Relaxed structures: Al0.4375Ga0.5625N/AlN on GaN(0001)

Each layer is strained to the substrate's lattice, and an alloy is one quasirandom cell.

A superlattice of the two layers (Al36Ga12N48), relaxed in r2SCAN:
96
Lattice="6.364 0 0 -3.182 5.5114 0 0 0 29.8821" pbc="T T T"
N 1.554 0.895 0.675
N 4.809 0.939 0.663
N -0.038 3.654 0.679
N 3.22 3.696 0.654
Al 0.004 1.838 1.261
Ga 3.179 1.838 1.259
Al -1.591 4.594 1.268
Ga 1.592 4.59 1.262
N 0.037 1.856 3.17
N 3.147 1.858 3.217
N -1.593 4.594 3.186
N 1.594 4.554 3.225
Al 1.59 0.916 3.765
Ga 4.775 0.923 3.78
Al -0.006 3.673 3.755
Al 3.189 3.675 3.773
N 1.627 0.936 5.675
N 4.738 0.938 5.743
N 3.185 3.634 5.677
N -0.003 3.675 5.655
Ga 0.008 1.84 6.294
Al 3.174 1.843 6.301
Ga -1.593 4.593 6.293
Ga 1.593 4.583 6.301
N 3.175 1.88 8.22
N 0.004 1.841 8.251
N -1.625 4.575 8.261
N 1.622 4.569 8.276
Ga 4.767 0.923 8.847
Ga 1.595 0.918 8.86
Ga -0.006 3.677 8.871
Al 3.185 3.671 8.851
N 1.558 0.897 10.836
N 4.807 0.941 10.819
N -0.037 3.656 10.843
N 3.222 3.694 10.758
Al 0.006 1.84 11.404
Ga 3.18 1.845 11.4
Al -1.595 4.591 11.404
Ga 1.598 4.588 11.394
N 0.038 1.858 13.309
N -1.594 4.592 13.324
N 3.148 1.862 13.363
N 1.596 4.551 13.36
Al 1.587 0.915 13.903
Ga 4.78 0.922 13.917
Al -0.005 3.673 13.9
Al 3.189 3.679 13.92
N 1.589 0.917 15.809
N -0.002 3.673 15.808
N 3.185 3.676 15.82
N 4.776 0.92 15.874
Al 0.007 1.841 16.386
Al 3.176 1.84 16.383
Al -1.589 4.593 16.378
Al 1.59 4.586 16.383
N 0.004 1.839 18.282
N 3.178 1.838 18.28
N -1.59 4.593 18.278
N 1.59 4.589 18.28
Al 1.591 0.918 18.839
Al 4.773 0.918 18.83
Al 0 3.675 18.839
Al 3.182 3.674 18.836
N 1.591 0.917 20.735
N 4.773 0.918 20.731
N -0.001 3.675 20.735
N 3.183 3.674 20.734
Al -0.001 1.836 21.289
Al 3.183 1.837 21.29
Al -1.591 4.592 21.292
Al 1.591 4.593 21.289
N -0.001 1.836 23.187
N 3.182 1.837 23.188
N -1.592 4.592 23.189
N 1.591 4.593 23.187
Al 1.591 0.918 23.743
Al 4.773 0.918 23.745
Al 0 3.674 23.742
Al 3.181 3.674 23.746
N 1.591 0.919 25.639
N 4.772 0.918 25.644
N 0 3.673 25.639
N 3.181 3.673 25.644
Al 0.001 1.837 26.196
Al 3.18 1.835 26.2
Al -1.59 4.593 26.193
Al 1.589 4.591 26.2
N 0.001 1.838 28.092
N 3.179 1.834 28.099
N -1.589 4.593 28.088
N 1.587 4.591 28.099
Al 4.776 0.92 28.649
Al 3.186 3.676 28.645
Al 1.587 0.914 28.654
Al -0.005 3.672 28.656

A superlattice of the two layers (Al35Ga13N48), relaxed in r2SCAN:
96
Lattice="6.364 0 0 -3.182 5.5114 0 0 0 29.8821" pbc="T T T"
N 0.034 1.854 0.664
N 3.146 1.857 0.652
N -1.594 4.594 0.678
N 1.592 4.553 0.66
Al 1.595 0.919 1.237
Ga 4.767 0.919 1.246
Al -0.001 3.676 1.228
Al 3.181 3.67 1.234
N 1.63 0.938 3.143
N 3.182 3.632 3.138
N 0 3.677 3.123
N 4.735 0.937 3.207
Ga 0.008 1.84 3.755
Al 3.174 1.844 3.767
Ga -1.594 4.592 3.753
Ga 1.594 4.583 3.768
N 0.004 1.842 5.711
N 3.176 1.88 5.683
N -1.626 4.574 5.721
N 1.622 4.569 5.74
Ga 1.594 0.918 6.319
Ga 4.768 0.924 6.307
Ga -0.007 3.677 6.333
Al 3.186 3.671 6.312
N 3.223 3.695 8.216
N 1.558 0.897 8.292
N 4.808 0.941 8.276
N -0.037 3.656 8.304
Al 0.006 1.838 8.862
Ga 3.18 1.845 8.853
Al -1.596 4.592 8.862
Ga 1.601 4.589 8.852
N 0.038 1.855 10.766
N 3.149 1.862 10.811
N -1.596 4.593 10.779
N 1.599 4.554 10.817
Al -0.004 3.673 11.344
Al 1.591 0.917 11.356
Ga 4.777 0.924 11.372
Al 3.19 3.675 11.373
N -0.002 3.673 13.243
N 1.627 0.937 13.265
N 4.741 0.94 13.331
N 3.187 3.634 13.275
Ga 0.009 1.84 13.892
Al 3.176 1.84 13.89
Ga -1.589 4.594 13.886
Ga 1.591 4.585 13.889
N 3.177 1.839 15.804
N 0.004 1.84 15.86
N -1.59 4.593 15.856
N 1.59 4.589 15.858
Al 1.596 0.921 16.393
Al 4.767 0.922 16.384
Al 0 3.674 16.403
Al 3.182 3.668 16.391
N 1.594 0.919 18.29
N 4.77 0.92 18.284
N -0.001 3.674 18.296
N 3.182 3.671 18.289
Al -0.001 1.836 18.843
Al 3.182 1.837 18.849
Al -1.592 4.593 18.846
Al 1.592 4.594 18.843
N -0.001 1.836 20.74
N 3.182 1.837 20.744
N -1.592 4.593 20.742
N 1.592 4.593 20.74
Al 1.59 0.918 21.298
Al 4.773 0.918 21.298
Al 0 3.674 21.295
Al 3.181 3.674 21.298
N 1.59 0.918 23.194
N 4.773 0.918 23.193
N 0 3.674 23.192
N 3.181 3.674 23.194
Al -0.001 1.837 23.749
Al 3.182 1.836 23.748
Al -1.591 4.592 23.748
Al 1.59 4.592 23.749
N -0.001 1.837 25.645
N 3.182 1.836 25.644
N -1.591 4.592 25.642
N 1.59 4.592 25.645
Al 1.59 0.917 26.197
Al 4.773 0.918 26.2
Al -0.002 3.674 26.2
Al 3.182 3.674 26.197
N 1.59 0.915 28.091
N 4.773 0.918 28.097
N -0.003 3.675 28.096
N 3.183 3.675 28.091
Al 3.178 1.838 28.642
Al 1.591 4.59 28.647
Al 0.002 1.836 28.65
Al -1.593 4.593 28.657
